Relaxed crystal structures

ZrTaWC3 (C2/m), relaxed in r2SCAN:
{"group": "C2/m", "cell": {"a": 5.5, "b": 9.555, "c": 5.503, "beta": 109.46}, "sites": [["Zr", "4g", 0, 0.1666, 0], ["Ta", "2b", 0, 0.5, 0], ["Ta", "2c", 0, 0, 0.5], ["W", "4h", 0, 0.6731, 0.5], ["C", "4i", 0.2623, 0, 0.2661], ["C", "8j", 0.2489, 0.3368, 0.2579]]}

ZrTa2C3 (Fddd), relaxed in r2SCAN:
{"group": "Fddd", "origin": 2, "cell": {"a": 9.07, "b": 6.418, "c": 19.245}, "sites": [["Zr", "16g", 0.125, 0.125, 0.0418], ["Ta", "16g", 0.125, 0.125, 0.3744], ["Ta", "16g", 0.125, 0.125, 0.709], ["C", "16f", 0.125, 0.3854, 0.125], ["C", "32h", 0.1294, 0.3699, 0.4568]]}

ZrTa2C3 (P63/mmc), relaxed in r2SCAN:
{"group": "P6_3/mmc", "cell": {"a": 3.197, "c": 16.121}, "sites": [["Zr", "2a", 0, 0, 0], ["Ta", "4f", "1/3", "2/3", 0.6623], ["C", "4f", "1/3", "2/3", 0.0895], ["C", "2b", 0, 0, 0.25]]}
